Relaxed point defects in PbZrO3 (Pbam)

Each is one defect in a periodic cell, named by the atoms that it adds and removes. Nearby atoms may have rearranged, and its site needn't be the most stable one. Unless it was free, the lattice is the bulk crystal's, which may come from another functional.

Ti in place of one Zr atom (O48Pb16TiZr15, charge +1, atomic moments summing to 0.9 μB), loosely relaxed in r2SCAN:
80
Lattice="-5.9167 0 8.221 5.9167 0 8.221 0 11.8255 0" pbc="T T T"
O -0.107 8.935 1.769
O 0.271 2.93 1.86
Ti 1.311 4.522 2.022
O -0.026 5.793 2.147
Zr -1.445 7.406 2.051
O -0.012 0.024 2.395
Pb 1.16 1.541 3.983
O 1.568 4.144 4.006
Pb -1.786 4.433 3.967
O -1.33 1.872 4.097
O -1.596 7.697 4.109
O 1.33 9.992 4.111
Pb 1.77 7.408 4.186
Pb -1.148 10.347 4.249
O 3.109 5.765 5.718
O 0.075 0.063 5.804
O -2.866 5.84 5.887
O 0.188 6.068 6.027
O -2.824 11.72 6.003
O 3.091 11.736 6.014
Zr -1.528 1.495 6.149
Zr 1.427 4.423 6.126
Zr 4.409 1.508 6.168
Zr -1.397 7.346 6.178
Zr -4.364 10.401 6.174
Zr 1.562 10.394 6.163
O 2.681 8.629 6.336
O -3.211 8.668 6.335
O -0.268 9.093 6.342
O 0.106 2.906 6.402
O 3.018 2.987 6.441
O -2.884 2.995 6.48
O -1.186 1.159 8.22
O 4.736 1.205 8.234
Pb 1.233 1.56 8.155
Pb -4.687 1.668 8.242
Pb -1.817 4.397 8.246
Pb 4.172 4.376 8.185
O 1.741 4.783 8.2
O -1.749 7.077 8.229
O 4.133 7.05 8.197
Pb 1.744 7.458 8.24
Pb -1.199 10.283 8.22
Pb 4.739 10.295 8.247
O -4.71 10.678 8.214
O 1.186 10.668 8.218
O -4.205 4.714 8.33
Pb -4.176 7.437 8.252
O -3.086 8.778 10.036
O 2.878 8.819 10.006
O -0.095 8.915 10.014
O 0.27 2.759 10.066
O -2.725 3.156 10.138
O 3.201 3.16 10.092
Zr -1.516 1.439 10.248
Zr 4.357 1.445 10.269
Zr 1.41 4.475 10.263
Zr -1.441 7.424 10.293
Zr 1.535 10.343 10.294
Zr -4.378 10.366 10.285
O 2.866 0.101 10.418
O -3.003 0.07 10.459
O -0.203 5.734 10.495
O -3.06 5.887 10.585
O 2.911 5.956 10.592
O -0.046 11.803 10.689
Pb -1.972 4.417 12.03
Pb 1.194 1.5 12.216
O -1.308 1.987 12.331
O 1.634 4.109 12.34
O -1.634 7.729 12.329
O 1.349 9.976 12.335
Pb -1.164 10.367 12.445
Pb 1.803 7.421 12.494
O 0.056 0.066 13.986
O 0.166 6.059 14.289
Zr 1.44 4.446 14.378
Zr -1.395 7.363 14.375
O -0.251 9.072 14.577
O 0.105 2.925 14.707

Sr in place of one Zr atom (O48Pb16SrZr15, charge -2), relaxed in r2SCAN:
80
Lattice="-5.9167 0 8.221 5.9167 0 8.221 0 11.8255 0" pbc="T T T"
O -0.173 8.986 1.757
O 0.253 2.386 1.906
Sr 1.287 4.465 1.95
Zr -1.481 7.456 2.084
Zr 1.491 10.335 2.069
O -0.121 11.652 2.444
O -0.085 6.2 2.688
Pb 1.179 1.489 3.927
Pb -1.738 4.552 4.038
Pb 1.645 7.317 4.016
O -1.38 1.719 4.115
O -1.754 7.936 4.137
O 1.334 10.002 4.118
Pb -1.236 10.459 4.169
O 1.784 3.907 4.264
O -2.861 5.882 5.608
O 0.031 5.945 5.936
O 3.013 5.881 5.857
O -0.004 11.803 5.876
Zr -1.434 7.392 6.135
Zr 1.542 10.359 6.137
O -2.923 11.767 6.052
O 2.993 11.791 6.05
Zr -1.527 1.473 6.151
Zr 4.386 1.455 6.153
Zr 1.426 4.432 6.163
Zr -4.408 10.362 6.174
O -2.816 3.035 6.424
O -3.214 8.679 6.419
O 2.806 8.754 6.444
O -0.178 8.99 6.399
O 0.132 2.855 6.478
O 3.108 3.019 6.587
O -3.952 5 7.979
O -1.176 1.079 8.227
O 4.731 1.058 8.203
Pb -4.704 1.431 8.184
Pb 1.228 1.509 8.171
Pb -1.739 4.374 8.172
Pb 4.129 4.364 8.159
O 1.829 4.812 8.231
O -1.772 7.113 8.199
O 4.16 7.061 8.248
Pb -4.194 7.439 8.2
Pb 1.761 7.436 8.166
Pb -1.218 10.303 8.158
Pb 4.663 10.281 8.215
O -4.74 10.722 8.226
O 1.166 10.658 8.219
O -2.552 3.142 9.996
O 3.178 3.077 9.975
O 2.684 8.712 10.031
O 0.277 2.753 10.052
O -3.144 8.749 10.087
O -0.25 9.083 10.064
Zr -1.529 1.438 10.254
Zr 4.358 1.422 10.259
Zr 1.43 4.436 10.268
Zr -1.418 7.388 10.277
Zr 1.485 10.352 10.266
O -3.07 0.085 10.399
O 0.024 5.918 10.353
O 2.906 11.788 10.449
O -0.005 -0.001 10.675
O 2.98 5.886 10.677
O -2.884 6.046 10.802
Pb -1.86 4.415 12.188
Pb 1.152 1.464 12.269
O -1.353 1.811 12.332
O 1.644 4.044 12.287
Pb 1.749 7.402 12.345
O 1.291 9.976 12.349
Pb -1.17 10.266 12.322
O -1.419 7.815 12.35
O 0.049 0.046 14.04
O 0.104 6.011 14.245
Zr 1.429 4.437 14.327
Zr -1.426 7.365 14.361
O 0.12 2.894 14.659
O -0.212 9.05 14.661

Sr in place of one Zr atom (O48Pb16SrZr15), loosely relaxed in r2SCAN:
80
Lattice="-5.9167 0 8.221 5.9167 0 8.221 0 11.8255 0" pbc="T T T"
O -0.277 9.078 1.676
O 0.248 2.393 1.904
Zr 1.44 10.322 2.019
Sr 1.181 4.537 2.054
Zr -1.464 7.472 2.115
O -0.012 11.644 2.618
O 0.267 6.626 2.881
Pb 1.997 7.453 3.856
Pb 1.212 1.505 3.972
O -1.379 1.753 4.123
O -1.835 7.897 4.14
O 1.44 9.544 4.149
Pb -1.409 10.475 4.138
O 1.782 3.932 4.299
Pb -1.821 4.462 4.269
O -3.014 5.941 5.68
O 2.608 6.307 5.658
O -0.036 11.726 5.794
O 2.908 0.01 5.981
O -0.184 5.793 6.033
O -2.949 11.805 6.003
Zr -1.45 7.387 6.137
Zr -1.513 1.465 6.154
Zr 4.347 1.456 6.176
Zr 1.367 4.454 6.168
Zr 1.504 10.336 6.162
Zr -4.413 10.372 6.174
O -2.753 3.101 6.336
O -3.177 8.726 6.446
O 0.176 2.816 6.481
O 3.204 3.156 6.519
O -0.131 8.907 6.461
O 2.911 8.897 6.619
O -4.059 4.899 8.026
Pb 1.752 7.437 8.144
O -1.196 1.074 8.224
O 4.731 1.086 8.211
Pb -4.705 1.488 8.181
Pb -1.806 4.363 8.204
O 1.893 4.829 8.203
O 4.187 6.984 8.237
O -1.796 7.094 8.219
Pb -4.211 7.442 8.18
Pb -1.228 10.297 8.154
Pb 4.564 10.29 8.151
O -4.669 10.718 8.24
O 1.164 10.665 8.216
Pb 1.219 1.54 8.253
Pb 4.164 4.325 8.252
O 0.221 2.828 10.028
O 3.108 2.975 9.953
O 2.717 8.686 10.037
O -2.631 3.104 10.094
O -3.239 8.627 10.119
O -0.257 9.089 10.079
Zr -1.331 7.369 10.211
Zr -1.54 1.417 10.255
Zr 4.379 1.422 10.288
Zr 1.481 4.435 10.269
Zr 1.501 10.354 10.27
O 0.105 5.962 10.357
O 3.05 11.659 10.451
O -2.999 11.789 10.479
O 0.054 0.034 10.646
O 3.141 5.805 10.631
O -2.838 6.024 10.801
Pb -1.865 4.273 12.151
O -1.342 1.778 12.338
O 1.663 4.065 12.292
Pb 1.755 7.446 12.337
O -1.646 7.889 12.334
O 1.341 9.983 12.34
Pb -1.203 10.376 12.287
Pb 1.138 1.503 12.374
O -0.009 11.82 14.059
O -0.124 5.885 14.219
Zr 1.342 4.466 14.348
Zr -1.444 7.423 14.407
O 0.184 2.79 14.584
O -0.156 8.971 14.64

Sr in place of one Zr atom (O48Pb16SrZr15, charge -1, atomic moments summing to 0.9 μB), relaxed in r2SCAN:
80
Lattice="-5.9167 0 8.221 5.9167 0 8.221 0 11.8255 0" pbc="T T T"
O -0.069 8.898 1.691
O 0.309 2.281 1.929
Sr 1.242 4.45 1.926
Zr -1.479 7.473 2.07
O -0.275 11.515 2.5
O -0.163 6.152 2.758
Pb 1.219 1.527 3.975
Pb -1.731 4.541 4.01
O -1.371 1.748 4.108
Pb 1.603 7.253 4.076
O -1.697 8.119 4.134
O 1.322 9.982 4.13
O 1.762 3.921 4.251
Pb -1.126 10.408 4.318
O -2.834 5.933 5.56
O 0 11.786 5.819
O 3.007 5.888 5.865
O 0.055 5.981 5.942
O -2.826 11.659 5.947
Zr -1.532 1.492 6.133
O 3.015 11.778 6.051
Zr 4.407 1.464 6.15
Zr 1.426 4.424 6.165
Zr -1.439 7.39 6.177
Zr -4.41 10.357 6.174
Zr 1.586 10.35 6.173
O 0.124 2.841 6.435
O -2.84 3.02 6.391
O -3.241 8.655 6.425
O -0.222 9.054 6.366
O 2.803 8.738 6.456
O 3.083 3.004 6.586
O -3.928 4.994 7.962
Pb 4.134 4.346 8.135
O -1.204 1.1 8.21
O 4.732 1.067 8.22
Pb -4.699 1.409 8.179
Pb 1.234 1.498 8.191
Pb -1.73 4.378 8.18
O 1.821 4.804 8.233
O 4.184 7.045 8.249
O -1.742 7.1 8.194
Pb -4.208 7.424 8.211
Pb 1.778 7.419 8.199
Pb -1.226 10.295 8.212
Pb 4.673 10.277 8.239
O 1.165 10.69 8.212
O -4.731 10.756 8.236
O 3.224 3.122 10.004
O -2.531 3.184 10.026
O -3.052 8.833 10.04
O 2.782 8.809 9.974
O -0.167 9.015 10.017
O 0.306 2.715 10.085
Zr -1.561 1.422 10.247
Zr 4.344 1.414 10.279
Zr 1.431 4.445 10.268
Zr -1.423 7.387 10.296
Zr -4.41 10.297 10.3
Zr 1.487 10.343 10.274
O -3.157 0.136 10.393
O 2.769 0.094 10.445
O -0.035 5.857 10.359
O 2.933 5.961 10.682
O -0.085 11.78 10.655
O -2.947 6.084 10.77
Pb -1.863 4.387 12.117
Pb 1.173 1.454 12.172
O -1.4 1.801 12.326
O 1.638 4.061 12.283
O 1.277 9.988 12.345
Pb 1.691 7.382 12.399
O -1.399 7.809 12.35
Pb -1.169 10.275 12.375
O 0.072 0.064 14.057
O 0.159 6.058 14.227
Zr 1.426 4.421 14.315
Zr -1.423 7.35 14.361
O 0.076 2.947 14.679
O -0.223 9.065 14.652

Sn in place of one O atom (O47Pb16SnZr16, charge -2), loosely relaxed in r2SCAN:
80
Lattice="-5.9167 0 8.221 5.9167 0 8.221 0 11.8255 0" pbc="T T T"
O 0.222 2.79 1.805
O -0.318 9.12 1.857
O 0.046 0.038 2.292
Sn 0.009 5.932 3.611
Pb -1.226 10.454 4.045
Pb 1.221 1.373 4.127
O -1.298 1.712 4.107
O 2.099 3.668 4.111
Pb -2.055 4.144 4.121
Pb 2.035 7.71 4.134
O -2.09 8.163 4.125
O 1.303 10.129 4.096
O -3.004 5.916 5.868
O 2.914 6.005 5.877
O -0.019 11.804 5.89
O -2.98 0.006 5.993
O 2.888 0.108 5.992
Zr 1.45 4.492 5.955
Zr -1.446 7.346 5.968
Zr -1.526 1.446 6.196
Zr 4.377 1.494 6.17
Zr -4.369 10.328 6.153
Zr 1.536 10.377 6.19
O 0.202 2.845 6.334
O -2.836 3.015 6.429
O 3.246 3.168 6.425
O -0.109 8.911 6.357
O 2.946 8.903 6.382
O -3.099 8.793 6.495
O -0.037 5.87 6.638
Pb 1.247 1.637 8.124
Pb 1.483 7.149 8.109
Pb -1.261 10.201 8.099
O -1.127 1.064 8.207
O 4.701 1.142 8.197
Pb -4.645 1.542 8.241
Pb -1.537 4.622 8.152
O 1.839 4.692 8.159
O -1.82 7.134 8.169
Pb -4.169 7.403 8.203
Pb 4.697 10.325 8.172
O -4.728 10.682 8.199
O 1.179 10.735 8.209
Pb 4.206 4.466 8.255
O -4.219 4.759 8.27
O 4.217 7.087 8.275
O -2.798 2.868 9.888
O 0.142 2.855 9.911
O 0.074 5.999 9.993
O 2.562 8.72 10.04
O -0.278 9.093 10.003
O 3.087 3.034 10.081
O -3.176 8.716 10.05
Zr -1.467 1.429 10.239
Zr 4.415 1.456 10.244
Zr 1.421 4.45 10.244
Zr -1.43 7.371 10.244
Zr -4.396 10.386 10.242
Zr 1.487 10.405 10.222
Zr -4.226 4.257 10.307
Zr 4.232 7.576 10.28
O 3.034 11.744 10.407
O -2.884 11.75 10.411
O -2.75 5.773 10.522
O 2.846 5.942 10.566
O 0.05 0.028 10.755
O -1.266 1.904 12.317
O 1.128 4.241 12.31
Pb 1.597 7.439 12.285
O -1.154 7.574 12.32
O 1.273 9.941 12.328
Pb -1.129 10.316 12.297
Pb 1.133 1.499 12.436
Pb -1.554 4.413 12.472
O -0.036 11.8 13.983
Zr -1.412 7.396 14.444
Zr 1.424 4.452 14.451
O -0.098 5.813 14.47
O 0.228 2.765 14.619
O -0.105 8.961 14.678

Sn in place of one O atom (O47Pb16SnZr16), loosely relaxed in r2SCAN:
80
Lattice="-5.9167 0 8.221 5.9167 0 8.221 0 11.8255 0" pbc="T T T"
O 0.228 2.765 1.819
O -0.225 9.069 1.807
O 0.009 0.024 2.448
Sn -0.04 5.87 3.733
O 1.596 4.269 4.029
O -1.716 7.708 4.047
Pb 1.14 1.419 4.061
O -1.283 1.835 4.137
Pb 2.039 7.758 4.14
O 1.272 10.05 4.106
Pb -1.159 10.365 4.067
Pb -2.114 4.055 4.174
O -0.009 0.007 5.784
O -3.034 0.049 5.957
O 2.881 0.111 5.968
O -3.06 5.956 5.982
O 2.761 6.167 6.034
Zr 4.349 1.496 6.122
Zr 1.459 4.525 6.119
Zr -1.387 7.286 6.105
Zr -4.337 10.283 6.139
Zr -1.544 1.407 6.223
O 3.207 3.23 6.227
O -3.001 8.803 6.22
Zr 1.55 10.385 6.202
O -0.03 8.868 6.358
O 3.021 8.955 6.384
O 0.118 2.939 6.489
O -2.887 2.971 6.498
O -0.03 5.861 6.879
Pb -4.672 1.493 8.147
Pb 1.521 7.169 8.096
Pb 4.715 10.33 8.08
O -1.161 1.066 8.219
O 4.67 1.172 8.185
Pb 1.232 1.612 8.167
Pb -1.344 4.358 8.221
Pb 4.331 4.465 8.181
O 1.915 4.651 8.208
O -4.546 4.765 8.215
O 4.377 6.975 8.244
O -1.747 7.47 8.18
Pb -1.276 10.023 8.152
O -4.689 10.693 8.187
O 1.182 10.737 8.202
Pb -4.092 7.305 8.37
O 0.088 2.929 9.8
O -2.772 2.957 9.996
O -0.015 5.889 9.958
O 2.752 8.845 10.047
O -0.193 9.045 10.032
Zr -4.235 4.238 10.149
O -3.099 8.818 10.127
Zr 4.395 1.462 10.234
O 3.063 3.017 10.179
O -3.001 5.992 10.227
Zr 4.255 7.602 10.151
Zr -4.391 10.384 10.234
Zr 1.501 10.436 10.222
Zr -1.479 1.388 10.258
Zr 1.479 4.453 10.258
Zr -1.38 7.345 10.261
O 3.007 11.8 10.434
O -2.965 0.018 10.469
O 2.849 5.993 10.542
O 0.043 0.047 10.734
O -1.256 1.933 12.3
O 0.953 4.28 12.295
O -1.128 7.467 12.319
O 1.293 9.962 12.304
Pb -1.106 10.277 12.317
Pb -1.443 4.409 12.442
Pb 1.748 7.442 12.369
Pb 1.173 1.433 12.481
O -0.069 11.769 13.988
Zr 1.427 4.421 14.412
O -0.312 5.601 14.364
Zr -1.404 7.367 14.407
O 0.223 2.71 14.579
O -0.069 8.918 14.641

Sn in place of one O atom (O47Pb16SnZr16, charge +2), loosely relaxed in r2SCAN:
80
Lattice="-5.9167 0 8.221 5.9167 0 8.221 0 11.8255 0" pbc="T T T"
O -0.014 8.924 1.707
O -0.112 5.721 1.839
O 0.264 2.709 1.932
Zr -1.341 7.357 1.98
Sn -0.546 11.405 3.76
Pb 1.767 1.671 4.004
Pb -1.75 4.725 4.013
O -0.875 7.198 4.041
O -1.582 1.573 4.058
O 1.66 4.152 4.1
O 1.373 10.033 4.056
Pb 1.547 7.357 4.264
Pb -2.326 9.35 4.272
O 0.043 0.063 5.712
O 3.144 5.778 5.85
O -2.919 6.002 5.766
O 3.039 11.726 6.044
Zr 1.53 10.335 6.147
O -3.07 0.116 6.166
Zr -1.534 1.545 6.164
Zr 4.418 1.496 6.183
Zr 1.472 4.401 6.192
O 0.266 6.095 6.223
Zr -1.364 7.315 6.226
O 2.689 8.645 6.278
O 0.072 2.948 6.41
O -2.816 3.107 6.355
O -0.211 9.018 6.412
Zr -4.493 10.44 6.355
O 2.98 2.951 6.46
O -3.135 8.938 6.725
Pb 4.267 4.593 8.041
Pb 1.248 1.488 8.142
Pb -1.296 10.258 8.137
O -1.18 1.15 8.187
Pb -4.596 1.54 8.245
Pb -1.701 4.361 8.238
O -4.079 4.734 8.185
O 1.823 4.868 8.227
O -1.72 6.975 8.209
O 4.102 7.095 8.192
Pb -4.196 7.308 8.153
Pb 1.648 7.327 8.218
O 1.223 10.741 8.169
O 4.76 1.122 8.255
Pb 4.568 10.335 8.325
O -4.874 10.906 8.336
O -2.949 8.839 9.912
O 0.187 2.833 10.026
O -2.781 3.075 10.035
O 3.193 3.298 10.039
O -0.061 8.955 9.987
Zr -1.457 1.461 10.247
Zr 4.304 1.712 10.172
Zr -4.462 4.448 10.22
Zr 1.414 4.43 10.241
O 3 8.965 10.17
Zr -4.261 10.239 10.234
Zr 1.469 10.388 10.192
O 2.819 0.218 10.28
O 0.02 5.929 10.341
Zr -1.427 7.398 10.28
O -3.09 0.122 10.365
O -2.973 5.933 10.589
O 2.93 6.074 10.686
O -0.046 11.818 10.675
Pb -1.765 4.537 12.246
Pb 1.488 1.186 12.324
O -1.676 1.801 12.325
O 1.595 4.312 12.305
Pb 1.441 7.084 12.326
O -1.415 7.679 12.317
O 1.437 10.294 12.375
Pb -1.197 10.428 12.453
O -0.013 0.082 13.972
Zr 1.441 4.392 14.358
O 0.134 6.051 14.382
Zr -1.446 7.421 14.351
O 0.06 2.938 14.594
O -0.257 9.13 14.628

Sn in place of one O atom (O47Pb16SnZr16, charge +4), loosely relaxed in r2SCAN:
80
Lattice="-5.9167 0 8.221 5.9167 0 8.221 0 11.8255 0" pbc="T T T"
O 0.083 8.786 1.917
O 0.339 2.612 1.955
Zr 1.422 4.413 2.057
O -0.164 5.714 2.118
Zr -1.413 7.293 2.092
Sn -1.168 10.546 2.086
O 1.47 10.189 4.031
O -1.257 1.721 4.057
O 1.651 4.102 4.102
Pb 1.77 7.352 4.118
O -1.668 7.608 4.131
Pb 1.183 1.627 4.166
Pb -1.755 4.44 4.305
Pb -1.574 10.194 4.906
O -3.072 5.99 5.864
O 2.767 6.099 5.947
O -2.982 0.007 6.039
O -0.133 5.748 5.975
O -0.111 11.733 5.963
Zr 1.491 10.389 6.056
O 2.945 0.052 6.181
Zr -1.533 1.498 6.159
Zr 4.407 1.572 6.176
O 0.255 2.736 6.247
O -2.7 3.174 6.233
Zr 1.445 4.429 6.168
Zr -1.421 7.279 6.209
O 3.174 3.167 6.346
O -2.975 8.898 6.302
O -0.129 8.935 6.307
Zr -4.453 10.36 6.269
O 2.931 8.911 6.376
Pb 4.379 10.416 7.482
Pb 4.239 4.538 8.128
Pb 1.809 7.333 8.125
O -1.204 1.325 8.21
Pb -4.639 1.449 8.223
Pb 1.233 1.467 8.197
O -4.145 4.665 8.226
O 1.727 4.786 8.208
O -1.74 6.969 8.227
O 4.139 7.071 8.224
O 1.26 10.651 8.22
O 4.767 1.298 8.252
Pb -1.667 4.378 8.255
Pb -1.093 10.329 8.339
O -4.704 10.743 8.283
Pb -4.144 7.257 8.366
O -2.823 8.875 9.916
O 3.213 3.315 10.085
O 0.05 8.838 10.074
Zr 4.315 1.739 10.237
O 0.309 2.73 10.155
O -2.644 3.243 10.173
O 3.228 9.173 10.161
Zr -4.126 10.265 10.238
O -3.103 0.188 10.322
O 2.907 0.165 10.343
Zr -1.532 1.492 10.26
Zr 1.42 4.501 10.27
Zr -1.356 7.341 10.286
Zr 1.509 10.403 10.29
O -0.255 5.652 10.404
O -3.199 6.114 10.501
O 2.686 6.223 10.493
O -0.136 11.705 10.489
Pb -1.727 4.347 12.21
Pb 1.176 1.658 12.277
O -1.296 1.819 12.33
O 1.612 4.135 12.32
O -1.665 7.642 12.308
Pb -1.1 10.331 12.271
Pb 1.799 7.41 12.418
O 1.343 10.121 12.351
O -0.198 11.659 14.166
O -0.119 5.78 14.324
Zr -1.412 7.332 14.343
Zr 1.414 4.425 14.394
O 0.267 2.725 14.503
O -0.106 8.909 14.556

Sn in place of one O atom (O47Pb16SnZr16, charge -1, atomic moments summing to 0.7 μB), loosely relaxed in r2SCAN:
80
Lattice="-5.9167 0 8.221 5.9167 0 8.221 0 11.8255 0" pbc="T T T"
O 0.192 2.81 1.796
O -0.332 9.139 1.868
O 0.069 0.055 2.306
Sn 0.007 5.955 3.582
Pb -1.224 10.443 4.036
Pb 1.222 1.397 4.147
O -1.302 1.717 4.11
O 2.114 3.716 4.113
O -2.108 8.132 4.129
O 1.312 10.109 4.097
Pb -2.032 4.083 4.154
Pb 2.017 7.776 4.171
O -2.995 5.913 5.861
O 2.917 5.99 5.865
O -0.02 11.8 5.868
O -2.992 0.018 6.011
O 2.888 0.107 6.003
Zr 1.462 4.487 5.987
Zr -1.459 7.353 5.988
Zr -4.373 10.324 6.147
Zr -1.521 1.427 6.208
Zr 4.378 1.501 6.165
Zr 1.523 10.396 6.202
O 0.223 2.829 6.319
O 2.893 8.856 6.293
O -2.796 3.052 6.354
O 3.244 3.169 6.438
O -0.114 8.908 6.363
O -3.099 8.791 6.506
O -0.041 5.863 6.651
Pb 1.256 1.65 8.145
Pb -1.525 4.614 8.142
Pb 1.471 7.174 8.1
Pb -1.269 10.197 8.122
O -1.113 1.069 8.207
O 4.709 1.131 8.198
Pb -4.657 1.53 8.237
O 1.839 4.687 8.167
O -1.829 7.128 8.174
Pb -4.176 7.408 8.211
Pb 4.708 10.359 8.156
O -4.741 10.674 8.202
O 1.178 10.728 8.211
Pb 4.202 4.471 8.279
O -4.217 4.756 8.26
O 4.202 7.107 8.26
O -2.841 2.808 9.872
O 0.122 2.886 9.915
O 0.094 6.017 10.044
O -0.288 9.089 10.014
O 3.085 3.028 10.106
O -3.196 8.695 10.083
O 2.525 8.693 10.059
Zr -1.453 1.427 10.248
Zr 4.418 1.452 10.244
Zr 1.433 4.459 10.246
Zr -1.439 7.367 10.237
Zr -4.388 10.401 10.241
Zr 1.486 10.415 10.23
Zr -4.21 4.23 10.276
Zr 4.22 7.607 10.253
O -2.847 11.717 10.399
O 3.062 11.717 10.394
O -2.756 5.743 10.51
O 2.913 5.919 10.559
O 0.064 0.034 10.747
O -1.274 1.895 12.318
O 1.296 4.194 12.317
Pb 1.618 7.444 12.263
O -1.321 7.608 12.316
O 1.285 9.945 12.328
Pb -1.135 10.331 12.293
Pb 1.146 1.504 12.468
Pb -1.59 4.433 12.465
O -0.038 11.799 14.002
O -0.095 5.823 14.427
Zr -1.409 7.393 14.443
Zr 1.419 4.468 14.454
O 0.237 2.764 14.606
O -0.115 8.964 14.654

Sn in place of one O atom (O47Pb16SnZr16, charge +1, atomic moments summing to 0.7 μB), loosely relaxed in r2SCAN:
80
Lattice="-5.9167 0 8.221 5.9167 0 8.221 0 11.8255 0" pbc="T T T"
O 0.3 2.708 1.923
O 0.123 8.763 1.888
Zr 1.401 4.488 2.045
Zr -1.487 7.425 2.071
O -0.136 5.819 2.203
Sn -1.162 10.571 2.159
O -1.273 1.727 4.074
O 1.637 4.058 4.099
Pb -1.744 4.586 4.134
Pb 1.731 7.403 4.124
O -1.691 7.719 4.138
O 1.625 10.08 4.058
Pb 1.157 1.646 4.171
Pb -1.591 10.229 4.912
O -2.984 5.902 5.813
O 2.886 5.976 5.784
O -0.067 5.832 5.929
O -0.043 11.766 5.955
O -3.048 0.136 6.078
O 2.918 0.104 6.149
Zr 4.413 1.576 6.146
Zr 1.509 10.391 6.059
Zr -1.521 1.535 6.167
Zr 1.428 4.461 6.179
Zr -1.448 7.309 6.208
Zr -4.422 10.375 6.245
O 0.265 2.766 6.263
O 3.196 3.194 6.323
O -0.067 8.896 6.299
O -2.75 3.124 6.396
O 2.879 8.823 6.417
O -3.087 8.762 6.496
Pb 4.414 10.451 7.527
Pb 4.21 4.569 8.146
Pb 1.676 7.479 8.128
O -1.158 1.272 8.212
O 4.735 1.281 8.224
Pb -4.653 1.476 8.169
Pb -1.756 4.385 8.222
O -4.153 4.721 8.228
O 1.755 4.808 8.212
O -1.714 6.949 8.23
O 4.109 7.065 8.226
Pb -4.216 7.47 8.205
O 1.349 10.556 8.239
O -4.644 10.712 8.246
Pb 1.282 1.437 8.259
Pb -1.068 10.421 8.431
O -2.961 8.782 9.865
O 3.167 3.238 9.991
O 0.288 2.76 10.111
O -2.707 3.174 10.104
O 2.476 8.383 10.12
Zr 4.348 1.726 10.227
O -0.159 9.003 10.151
Zr -4.169 10.29 10.236
O -2.956 0.079 10.323
Zr -1.502 1.532 10.267
Zr 1.43 4.474 10.285
Zr -1.409 7.359 10.277
Zr 1.707 10.338 10.288
O 2.779 0.355 10.377
O -0.021 5.886 10.463
O -0.026 11.727 10.461
O -3.052 5.99 10.646
O 2.966 5.862 10.746
Pb 1.734 7.402 12.229
Pb -1.07 10.341 12.155
Pb 1.236 1.533 12.266
O -1.294 1.789 12.318
O 1.607 4.025 12.333
Pb -1.821 4.443 12.298
O -1.662 7.744 12.319
O 1.448 10.09 12.337
O -0.086 11.739 14.126
O -0.106 5.8 14.301
Zr -1.426 7.361 14.344
Zr 1.426 4.438 14.363
O 0.248 2.766 14.576
O -0.05 8.873 14.583

Sn in place of one O atom (O47Pb16SnZr16, charge +3, atomic moments summing to 0.7 μB), loosely relaxed in r2SCAN:
80
Lattice="-5.9167 0 8.221 5.9167 0 8.221 0 11.8255 0" pbc="T T T"
O 0.092 8.793 1.917
O 0.328 2.631 1.956
Zr 1.424 4.432 2.047
Zr -1.412 7.314 2.094
O -0.155 5.734 2.165
Sn -1.167 10.547 2.26
O 1.534 10.155 4.033
O -1.269 1.713 4.054
O 1.647 4.085 4.1
Pb 1.762 7.358 4.108
O -1.688 7.665 4.144
Pb 1.171 1.636 4.161
Pb -1.756 4.456 4.278
Pb -1.585 10.22 4.954
O -3.043 5.94 5.815
O 2.788 6.08 5.915
O -0.089 11.744 5.937
O -0.136 5.753 5.964
O -3.096 0.148 6.088
Zr 1.518 10.381 6.058
O 2.937 0.067 6.153
Zr -1.543 1.509 6.154
Zr 4.399 1.566 6.158
O 0.258 2.743 6.245
O -2.688 3.189 6.239
Zr 1.441 4.44 6.162
Zr -1.431 7.283 6.216
Zr -4.43 10.352 6.249
O 3.181 3.178 6.335
O -0.074 8.878 6.344
O 2.904 8.874 6.404
O -3.154 8.702 6.472
Pb 4.422 10.449 7.563
Pb 4.224 4.542 8.128
Pb 1.802 7.386 8.114
O -1.193 1.301 8.201
O 4.754 1.312 8.226
Pb -4.629 1.437 8.191
Pb 1.236 1.473 8.185
Pb -1.68 4.386 8.249
O -4.146 4.638 8.218
O 1.738 4.784 8.203
O -1.735 6.921 8.231
O 4.154 7.058 8.228
O 1.252 10.668 8.216
Pb -4.167 7.353 8.259
Pb -1.09 10.335 8.339
O -4.684 10.729 8.258
O -2.846 8.852 9.874
O 0.047 8.835 10.045
O 0.299 2.739 10.128
O 3.208 3.299 10.06
O 3.224 9.169 10.088
Zr 4.323 1.729 10.221
O -2.647 3.231 10.169
Zr -4.129 10.259 10.223
O -3.092 0.175 10.304
O 2.896 0.172 10.346
Zr -1.522 1.49 10.253
Zr 1.419 4.493 10.267
Zr -1.369 7.334 10.284
Zr 1.512 10.399 10.286
O -0.214 5.688 10.425
O 2.73 6.185 10.53
O -0.129 11.705 10.498
O -3.141 6.058 10.571
Pb -1.749 4.355 12.203
Pb 1.189 1.632 12.303
O -1.301 1.807 12.318
O 1.616 4.107 12.311
O -1.664 7.693 12.305
O 1.362 10.096 12.346
Pb -1.116 10.341 12.306
Pb 1.787 7.39 12.426
O -0.169 11.678 14.149
O -0.086 5.819 14.305
Zr -1.421 7.352 14.34
Zr 1.413 4.424 14.385
O 0.272 2.724 14.482
O -0.125 8.931 14.55
